Relaxed structures: I41/amd Sn(100) on P63/mcm Ti5Si3(10-10)

8 cells of Sn(100) on 4 of Ti5Si3(10-10), with [001] along [1-216]; the film is strained by +4.7% and −2.5% in the plane and −1.0% along its normal. The learned potential PET-MAD placed the film on the substrate, for up to three pairs of terminations. DFT then relaxed up to 6 Å on each side of the interface, with the rest of the substrate held and the rest of the film rigid, and the same atoms of each slab alone.

The interface (Si48Sn64Ti80), relaxed in r2SCAN+rVV10:
192
Lattice="10.207 7.44 0 -10.207 7.44 0 0 0 35.84" pbc="T T F"
Si -3.839 2.916 7.039
Si 1.265 2.916 7.039
Si -1.266 4.53 7.04
Si 3.837 4.529 7.04
Si -3.839 10.355 7.039
Si 1.265 10.355 7.039
Si -1.266 11.97 7.04
Si 3.837 11.97 7.04
Ti -1.284 1.917 7.143
Ti -3.823 5.529 7.142
Ti 1.281 5.529 7.142
Ti 6.384 5.529 7.142
Ti -6.388 9.357 7.143
Ti -1.284 9.357 7.143
Ti 3.819 9.357 7.143
Ti 1.281 12.969 7.142
Ti 1.275 0.944 8.622
Ti -6.378 6.496 8.623
Ti -1.275 6.496 8.623
Ti 3.829 6.496 8.623
Ti -3.829 8.384 8.622
Ti 1.275 8.384 8.622
Ti 6.378 8.384 8.622
Ti -1.275 13.936 8.623
Ti -5.104 3.72 9.191
Ti -2.551 3.721 9.184
Ti 0 3.72 9.191
Ti 2.552 3.721 9.184
Ti 5.103 3.72 9.191
Ti -2.551 11.161 9.184
Ti 0 11.16 9.191
Ti 2.552 11.161 9.184
Si -1.277 1.449 9.573
Si -3.827 5.991 9.572
Si 1.276 5.991 9.572
Si 6.38 5.991 9.572
Si -6.381 8.889 9.573
Si -1.277 8.889 9.573
Si 3.826 8.889 9.573
Si 1.276 13.431 9.572
Si 1.278 2.254 10.948
Si -6.379 5.185 10.949
Si -1.275 5.185 10.949
Si 3.828 5.185 10.949
Si -3.825 9.694 10.948
Si 1.278 9.694 10.948
Si 6.382 9.694 10.948
Si -1.275 12.625 10.949
Ti 0 0 11.34
Ti -7.655 7.44 11.34
Ti -5.104 7.44 11.34
Ti -2.551 7.44 11.34
Ti 0 7.44 11.34
Ti 2.552 7.44 11.34
Ti 5.103 7.44 11.34
Ti 7.656 7.44 11.34
Ti -1.276 2.79 11.857
Ti 3.828 2.79 11.857
Ti -3.828 4.65 11.857
Ti 1.276 4.65 11.857
Ti 6.379 4.65 11.857
Ti -1.276 10.23 11.857
Ti 3.828 10.23 11.857
Ti 1.276 12.09 11.857
Ti 1.275 1.872 13.486
Ti -6.381 5.565 13.486
Ti -1.277 5.567 13.487
Ti 3.824 5.567 13.485
Si -8.935 6.641 13.472
Si -3.827 6.64 13.474
Si 1.276 6.643 13.476
Si 6.377 6.642 13.474
Si -6.381 8.24 13.475
Si -1.276 8.239 13.472
Si 3.827 8.238 13.473
Si 8.931 8.237 13.477
Ti -3.829 9.314 13.484
Ti 1.275 9.318 13.491
Ti 6.381 9.314 13.487
Ti -1.279 13.002 13.492
Ti -1.272 2.804 15.047
Ti 3.822 2.806 15.046
Ti -3.825 4.633 15.039
Ti 1.272 4.633 15.046
Ti -1.283 10.246 15.036
Ti 3.833 10.245 15.035
Ti -3.839 12.077 15.042
Ti 1.273 12.073 15.035
Ti -7.657 7.433 15.627
Ti -5.106 7.438 15.629
Ti -2.554 7.444 15.627
Ti 0 7.446 15.63
Ti 2.549 7.449 15.632
Ti 5.102 7.443 15.632
Ti 7.653 7.433 15.633
Ti -0.004 14.87 15.633
Si 1.277 2.276 16.009
Si -6.378 5.138 16.008
Si -1.276 5.158 16.012
Si 3.815 5.158 16.006
Si -3.836 9.733 16.005
Si 1.271 9.745 16.022
Si 6.387 9.731 16.011
Si -1.281 12.577 16.023
Si -1.277 1.484 17.344
Si -3.813 5.939 17.327
Si 6.369 5.939 17.337
Si 1.273 5.955 17.35
Si -1.277 8.951 17.311
Si 3.83 8.954 17.317
Si 1.271 13.362 17.309
Si -6.396 8.929 17.351
Ti 0.009 3.71 17.845
Ti 2.537 3.717 17.847
Ti 5.072 3.732 17.847
Ti -5.079 3.713 17.877
Ti -2.525 3.731 17.869
Ti -2.59 11.131 17.893
Ti -0.016 11.162 17.923
Ti 2.566 11.177 17.908
Ti -6.366 6.467 18.193
Ti -1.256 6.516 18.224
Ti 3.812 6.506 18.22
Ti -8.943 8.352 18.228
Ti -3.85 8.389 18.199
Ti 1.285 8.428 18.216
Ti 6.388 8.4 18.217
Ti -1.301 13.894 18.223
Sn -1.31 8.752 20.037
Sn 1.219 13.524 20.03
Sn -1.233 1.063 20.129
Sn -3.712 6.303 20.094
Sn 6.286 6.315 20.104
Sn 3.901 8.699 20.054
Sn 1.286 6.447 20.158
Sn -6.494 8.407 20.177
Sn 1.278 2.769 20.343
Sn -1.172 4.664 20.349
Sn 3.745 4.654 20.34
Sn -3.714 2.814 20.361
Sn -6.267 4.666 20.377
Sn -4.024 10.196 20.361
Sn 1.315 10.261 20.399
Sn -1.423 12.043 20.397
Sn 6.17 6.343 23.146
Sn -3.285 6.912 23.148
Sn 4.011 8.527 23.112
Sn -0.769 8.745 23.12
Sn 0.686 13.502 23.113
Sn -5.829 5.074 23.235
Sn 1.49 6.684 23.181
Sn -7.004 7.873 23.18
Sn 8.7 8.179 23.161
Sn -4.45 9.728 23.223
Sn 1.798 10.665 23.248
Sn -1.886 11.586 23.244
Sn 1.062 2.62 23.254
Sn -3.667 2.938 23.266
Sn 3.643 4.474 23.25
Sn -1.074 4.79 23.261
Sn -0.264 1.674 26.168
Sn 2.287 3.534 26.168
Sn -2.393 3.827 26.17
Sn 4.839 5.394 26.168
Sn 0.159 5.687 26.17
Sn -4.092 6.324 26.168
Sn -8.772 6.617 26.17
Sn 7.391 7.254 26.168
Sn 2.71 7.547 26.17
Sn -1.54 8.184 26.168
Sn -6.221 8.477 26.17
Sn 5.262 9.407 26.17
Sn 1.011 10.044 26.168
Sn -3.669 10.337 26.17
Sn 3.563 11.904 26.168
Sn -1.117 12.197 26.17
Sn 0.894 2.512 28.894
Sn -3.537 3.003 28.899
Sn 3.446 4.372 28.894
Sn -0.985 4.862 28.899
Sn -5.485 5.302 28.894
Sn 5.998 6.232 28.894
Sn 1.567 6.723 28.899
Sn -2.933 7.162 28.894
Sn -7.365 7.653 28.899
Sn 8.55 8.092 28.894
Sn 4.118 8.583 28.899
Sn -0.382 9.022 28.894
Sn -4.813 9.512 28.899
Sn 2.17 10.882 28.894
Sn -2.261 11.373 28.899
Sn 0.291 13.233 28.899

The strained slab of I41/amd Sn(100) alone (Sn64), relaxed in r2SCAN+rVV10:
64
Lattice="10.207 7.44 0 -10.207 7.44 0 0 0 21.6" pbc="T T F"
Sn -0.424 1.562 6.574
Sn 2.127 3.422 6.573
Sn -2.355 3.874 6.574
Sn 4.678 5.282 6.573
Sn 0.197 5.734 6.574
Sn -4.253 6.211 6.574
Sn -8.734 6.664 6.575
Sn 7.23 7.142 6.574
Sn 2.749 7.595 6.574
Sn -1.701 8.072 6.574
Sn -6.182 8.524 6.575
Sn 5.301 9.454 6.574
Sn 0.851 9.931 6.573
Sn -3.631 10.384 6.573
Sn 3.402 11.791 6.573
Sn -1.079 12.245 6.573
Sn 0.795 2.451 9.352
Sn -3.575 2.986 9.354
Sn 3.347 4.311 9.352
Sn -1.023 4.846 9.354
Sn -5.585 5.241 9.353
Sn 5.898 6.172 9.353
Sn 1.529 6.706 9.354
Sn -3.033 7.101 9.354
Sn -7.403 7.636 9.355
Sn 8.45 8.032 9.353
Sn 4.08 8.567 9.354
Sn -0.481 8.962 9.353
Sn -4.851 9.496 9.354
Sn 2.07 10.822 9.352
Sn -2.299 11.357 9.352
Sn 0.253 13.216 9.354
Sn -0.338 1.637 12.27
Sn 2.213 3.497 12.27
Sn -2.467 3.79 12.271
Sn 4.765 5.357 12.27
Sn 0.085 5.65 12.271
Sn -4.166 6.287 12.27
Sn -8.847 6.58 12.271
Sn 7.317 7.217 12.27
Sn 2.636 7.51 12.271
Sn -1.614 8.147 12.27
Sn -6.295 8.44 12.271
Sn 5.188 9.37 12.271
Sn 0.937 10.007 12.27
Sn -3.743 10.3 12.271
Sn 3.489 11.867 12.27
Sn -1.191 12.16 12.271
Sn 0.82 2.474 14.995
Sn -3.611 2.965 15.001
Sn 3.372 4.334 14.995
Sn -1.059 4.825 15.001
Sn -5.559 5.264 14.995
Sn 5.924 6.194 14.995
Sn 1.492 6.685 15.001
Sn -3.007 7.124 14.995
Sn -7.439 7.615 15.001
Sn 8.475 8.054 14.995
Sn 4.044 8.545 15.001
Sn -0.456 8.984 14.995
Sn -4.887 9.475 15.001
Sn 2.096 10.844 14.995
Sn -2.335 11.335 15.001
Sn 0.216 13.195 15.001

The interface (Si48Sn64Ti80), relaxed in r2SCAN+rVV10:
192
Lattice="10.207 7.44 0 -10.207 7.44 0 0 0 35.84" pbc="T T F"
Ti 1.276 1.011 7.009
Ti -6.381 6.434 7.008
Ti -1.277 6.434 7.008
Ti 3.826 6.434 7.008
Ti -3.827 8.451 7.009
Ti 1.276 8.451 7.009
Ti 6.38 8.451 7.009
Ti -1.277 13.874 7.008
Ti -5.101 3.72 7.436
Ti -2.555 3.721 7.434
Ti 0.002 3.72 7.436
Ti 2.549 3.722 7.434
Ti 5.106 3.72 7.436
Ti -2.555 11.162 7.434
Ti 0.002 11.16 7.436
Ti 2.549 11.162 7.434
Si -1.275 1.453 7.653
Si -3.828 5.988 7.657
Si 1.275 5.988 7.657
Si 6.379 5.988 7.657
Si -6.378 8.893 7.653
Si -1.275 8.893 7.653
Si 3.829 8.893 7.653
Si 1.275 13.428 7.657
Si 1.278 2.285 9.199
Si -6.378 5.155 9.198
Si -1.275 5.155 9.198
Si 3.829 5.155 9.198
Si -3.825 9.725 9.199
Si 1.278 9.725 9.199
Si 6.382 9.725 9.199
Si -1.275 12.595 9.198
Ti 0 0.001 9.496
Ti -7.655 7.44 9.495
Ti -5.104 7.441 9.496
Ti -2.551 7.44 9.495
Ti 0 7.441 9.496
Ti 2.552 7.44 9.495
Ti 5.103 7.441 9.496
Ti 7.656 7.44 9.495
Ti -1.276 2.781 10.08
Ti -3.828 4.658 10.08
Ti 1.276 4.658 10.08
Ti 6.379 4.658 10.08
Ti -6.379 10.221 10.08
Ti -1.275 10.221 10.08
Ti 3.828 10.221 10.08
Ti 1.276 12.098 10.08
Ti 1.276 1.86 11.666
Ti -6.379 5.58 11.666
Ti -1.276 5.58 11.666
Ti 3.828 5.58 11.666
Si -8.931 6.638 11.666
Si -3.828 6.638 11.666
Si 1.276 6.638 11.666
Si 6.379 6.638 11.666
Si -6.379 8.242 11.666
Si -1.276 8.242 11.666
Si 3.828 8.242 11.666
Si 8.931 8.242 11.666
Ti -3.828 9.3 11.666
Ti 1.276 9.3 11.666
Ti 6.379 9.3 11.666
Ti -1.276 13.02 11.666
Ti -1.28 2.792 13.268
Ti 3.823 2.792 13.268
Ti -3.829 4.646 13.267
Ti 1.272 4.644 13.266
Ti -1.279 10.23 13.268
Ti 3.824 10.232 13.267
Ti -3.83 12.086 13.262
Ti 1.275 12.086 13.27
Ti -7.658 7.437 13.811
Ti -5.107 7.44 13.806
Ti -2.554 7.439 13.808
Ti -0.003 7.442 13.806
Ti 2.548 7.439 13.804
Ti 5.101 7.437 13.802
Ti 7.654 7.439 13.806
Ti -0.001 14.873 13.807
Si 1.27 2.261 14.191
Si -6.382 5.173 14.191
Si -1.277 5.175 14.193
Si 3.819 5.175 14.184
Si -3.83 9.705 14.181
Si 1.275 9.704 14.188
Si 6.377 9.703 14.189
Si -1.28 12.611 14.184
Si -1.276 1.447 15.567
Si -3.833 5.989 15.568
Si 1.27 5.988 15.565
Si 6.377 5.989 15.566
Si -6.384 8.885 15.574
Si -1.281 8.886 15.579
Si 3.825 8.886 15.565
Si 1.275 13.427 15.583
Ti -2.555 3.717 16.002
Ti -0.003 3.717 15.984
Ti 2.55 3.718 15.988
Ti 5.097 3.72 15.965
Ti -2.556 11.16 15.973
Ti -0.007 11.158 15.986
Ti 2.542 11.152 15.991
Ti 5.101 11.156 15.98
Ti 1.271 0.956 16.506
Ti -6.381 6.476 16.506
Ti -1.284 6.477 16.505
Ti 3.818 6.473 16.491
Ti -3.835 8.405 16.483
Ti 1.278 8.403 16.493
Ti 6.384 8.397 16.492
Ti -1.281 13.909 16.481
Ti -1.311 1.662 18.064
Si -3.854 3.057 18.108
Si 1.264 3.066 18.098
Si -1.257 4.365 18.11
Si 3.843 4.37 18.103
Ti -3.796 5.739 18.055
Ti 1.279 5.772 18.068
Ti 6.348 5.75 18.072
Ti -6.408 9.141 18.072
Ti -1.255 9.141 18.088
Ti 3.836 9.097 18.066
Si -3.835 10.516 18.082
Si 1.255 10.502 18.122
Si -1.299 11.803 18.112
Si 3.833 11.794 18.094
Ti 1.256 13.167 18.095
Sn -3.873 8.312 19.616
Sn -6.401 6.517 19.703
Sn 3.848 6.53 19.739
Sn 8.933 6.519 19.694
Sn -8.942 8.348 19.738
Sn 1.253 8.332 19.72
Sn 6.404 8.369 19.746
Sn -1.302 6.498 19.767
Sn -1.138 2.863 20.582
Sn -3.996 4.592 20.599
Sn 1.367 4.596 20.591
Sn 3.718 10.256 20.61
Sn -6.322 10.231 20.689
Sn -3.765 12.046 20.659
Sn 1.323 12.087 20.73
Sn -1.526 10.063 20.752
Sn 8.306 6.053 22.81
Sn 3.76 6.49 22.904
Sn -0.995 6.727 22.918
Sn -5.33 7.301 22.925
Sn 6.234 8.265 22.864
Sn 1.477 8.512 22.881
Sn -9.646 7.846 23.05
Sn -2.814 9.086 23.376
Sn -0.163 11.038 23.36
Sn 2.43 12.958 23.433
Sn -1.51 2.629 23.474
Sn 5.582 4.127 23.525
Sn 1.14 4.603 23.499
Sn -3.473 4.953 23.463
Sn -7.191 9.62 23.462
Sn 4.141 10.421 23.503
Sn 1.786 1.321 26.252
Sn 4.337 3.181 26.252
Sn -0.343 3.474 26.253
Sn -4.594 4.112 26.252
Sn 6.889 5.042 26.252
Sn 2.209 5.334 26.253
Sn -2.042 5.971 26.252
Sn -6.722 6.264 26.253
Sn 9.441 6.902 26.252
Sn 4.761 7.194 26.253
Sn 0.51 7.832 26.252
Sn -4.171 8.124 26.253
Sn 7.312 9.054 26.253
Sn 3.062 9.692 26.252
Sn -1.619 9.984 26.253
Sn 0.933 11.844 26.253
Sn 0.393 0.299 28.977
Sn 2.944 2.159 28.977
Sn -1.487 2.65 28.983
Sn 5.496 4.019 28.977
Sn 1.065 4.51 28.983
Sn -3.435 4.949 28.977
Sn 8.048 5.879 28.977
Sn 3.617 6.37 28.983
Sn -0.883 6.809 28.977
Sn -5.314 7.3 28.983
Sn 6.168 8.23 28.983
Sn 1.668 8.669 28.977
Sn -2.763 9.16 28.983
Sn 4.22 10.529 28.977
Sn -0.211 11.02 28.983
Sn 2.341 12.88 28.983

The interface (Si48Sn64Ti80), relaxed in r2SCAN+rVV10:
192
Lattice="10.207 7.44 0 -10.207 7.44 0 0 0 35.84" pbc="T T F"
Si 1.276 2.251 6.865
Si -6.381 5.204 6.864
Si -1.277 5.204 6.864
Si 3.826 5.204 6.864
Si -3.827 9.691 6.865
Si 1.276 9.691 6.865
Si 6.38 9.691 6.865
Si -1.277 12.644 6.864
Ti 0 0.006 7.233
Ti -7.657 7.449 7.236
Ti -5.103 7.446 7.233
Ti -2.553 7.449 7.236
Ti 0.001 7.446 7.233
Ti 2.55 7.449 7.236
Ti 5.104 7.446 7.233
Ti 7.654 7.449 7.236
Ti -1.27 2.777 7.722
Ti -3.825 4.681 7.707
Ti 1.278 4.681 7.707
Ti 6.382 4.681 7.707
Ti -6.374 10.217 7.722
Ti -1.27 10.217 7.722
Ti 3.833 10.217 7.722
Ti 1.278 12.121 7.707
Ti 1.277 1.898 9.402
Ti -6.382 5.544 9.402
Ti -1.278 5.544 9.402
Ti 3.825 5.544 9.402
Si -8.933 6.625 9.365
Si -3.829 6.625 9.365
Si 1.274 6.625 9.365
Si 6.378 6.625 9.365
Si -6.377 8.258 9.367
Si -1.274 8.258 9.367
Si 3.83 8.258 9.367
Si 8.933 8.258 9.367
Ti -3.826 9.338 9.402
Ti 1.277 9.338 9.402
Ti 6.381 9.338 9.402
Ti -1.278 12.984 9.402
Ti -1.277 2.793 10.982
Ti 3.826 2.793 10.982
Ti -3.83 4.647 10.98
Ti 1.274 4.647 10.98
Ti 6.377 4.647 10.98
Ti -1.277 10.233 10.982
Ti 3.826 10.233 10.982
Ti 1.274 12.087 10.98
Ti 0.001 0 11.51
Ti -7.655 7.441 11.509
Ti -5.103 7.44 11.51
Ti -2.552 7.441 11.509
Ti 0.001 7.44 11.51
Ti 2.552 7.441 11.509
Ti 5.104 7.44 11.51
Ti 7.655 7.441 11.509
Si 1.276 2.261 11.89
Si -6.379 5.179 11.89
Si -1.276 5.179 11.89
Si 3.828 5.179 11.89
Si -3.828 9.701 11.89
Si 1.276 9.701 11.89
Si 6.379 9.701 11.89
Si -1.276 12.619 11.89
Si -1.276 1.459 13.28
Si -3.828 5.981 13.28
Si 1.276 5.981 13.28
Si 6.379 5.981 13.28
Si -6.379 8.899 13.28
Si -1.276 8.899 13.28
Si 3.828 8.899 13.28
Si 1.276 13.421 13.28
Ti -2.552 3.72 13.662
Ti 0 3.722 13.658
Ti 2.554 3.723 13.665
Ti 5.104 3.721 13.67
Ti -2.552 11.16 13.672
Ti -0.001 11.159 13.67
Ti 2.549 11.157 13.665
Ti 5.103 11.158 13.659
Ti 1.278 0.941 14.195
Ti -6.382 6.499 14.199
Ti -1.277 6.5 14.198
Ti 3.83 6.502 14.215
Ti -3.828 8.377 14.214
Ti 1.273 8.378 14.213
Ti 6.38 8.38 14.196
Ti -1.276 13.943 14.217
Ti -1.283 1.877 15.775
Si -3.835 2.942 15.827
Si 1.271 2.955 15.822
Si -1.269 4.496 15.827
Si 3.829 4.494 15.844
Ti -3.821 5.561 15.777
Ti 1.28 5.569 15.785
Ti 6.38 5.567 15.78
Ti -6.381 9.316 15.779
Ti -1.277 9.311 15.78
Ti 3.823 9.308 15.785
Si -3.829 10.391 15.845
Si 1.273 10.384 15.844
Si -1.275 11.927 15.846
Si 3.833 11.923 15.825
Ti 1.277 13.001 15.779
Ti -6.368 6.539 17.221
Ti -1.272 6.55 17.244
Ti -8.943 8.333 17.21
Ti 6.376 8.322 17.238
Ti 3.819 6.521 17.303
Ti 8.928 6.513 17.293
Ti -3.827 8.358 17.287
Ti 1.284 8.352 17.297
Ti -5.098 3.724 18.044
Ti -2.551 3.717 18.041
Ti -0.005 3.71 18.041
Ti 2.54 3.702 18.054
Ti -5.112 11.143 18.08
Ti -2.553 11.157 18.081
Ti 0.006 11.171 18.081
Ti 2.562 11.172 18.056
Si -1.261 1.396 18.228
Si -3.841 6.038 18.232
Si 6.385 6.029 18.241
Si -6.406 8.823 18.229
Si -1.283 8.844 18.241
Si 1.298 13.49 18.229
Si 1.271 6.029 18.252
Si 3.833 8.845 18.251
Sn 6.357 8.748 19.949
Sn 1.209 1.207 19.98
Sn 3.783 6.013 20.022
Sn -1.253 6.119 19.954
Sn -6.316 6.21 19.986
Sn -3.821 8.82 20.042
Sn 1.32 8.857 20.015
Sn -1.286 13.488 20.048
Sn -1.298 2.812 20.634
Sn 1.247 4.474 20.64
Sn -3.797 4.604 20.633
Sn 3.856 10.395 20.642
Sn -6.429 10.18 20.66
Sn -1.249 10.306 20.678
Sn -3.86 11.999 20.681
Sn 1.319 12.126 20.662
Sn -1.019 6.665 22.962
Sn 6.113 8.181 22.95
Sn 3.642 6.332 23.085
Sn 1.45 8.514 23.067
Sn -5.716 6.964 23.228
Sn -3.215 8.805 23.216
Sn -1.909 13.472 23.214
Sn 0.589 0.429 23.292
Sn -7.117 9.65 23.504
Sn -0.615 10.75 23.527
Sn -4.505 11.525 23.525
Sn 1.998 12.627 23.513
Sn -1.589 2.548 23.564
Sn 1.067 4.489 23.581
Sn -3.534 4.854 23.566
Sn 4.024 10.348 23.584
Sn -0.225 3.547 26.332
Sn -4.905 3.84 26.334
Sn 2.327 5.407 26.332
Sn -2.354 5.7 26.334
Sn -6.604 6.337 26.332
Sn 4.878 7.267 26.332
Sn 0.198 7.56 26.334
Sn -4.053 8.197 26.332
Sn -8.733 8.49 26.334
Sn 7.43 9.127 26.332
Sn 2.75 9.42 26.334
Sn -1.501 10.057 26.332
Sn -6.181 10.35 26.334
Sn 1.051 11.917 26.332
Sn -3.63 12.21 26.334
Sn -1.078 14.07 26.334
Sn -1.618 2.524 29.058
Sn 0.934 4.384 29.058
Sn -3.498 4.875 29.064
Sn 3.485 6.244 29.058
Sn -0.946 6.735 29.064
Sn -5.446 7.174 29.058
Sn -9.877 7.665 29.064
Sn 6.037 8.104 29.058
Sn 1.606 8.595 29.064
Sn -2.894 9.034 29.058
Sn -7.325 9.525 29.064
Sn 4.158 10.455 29.064
Sn -0.342 10.894 29.058
Sn -4.773 11.385 29.064
Sn 2.209 12.754 29.058
Sn -2.222 13.245 29.064
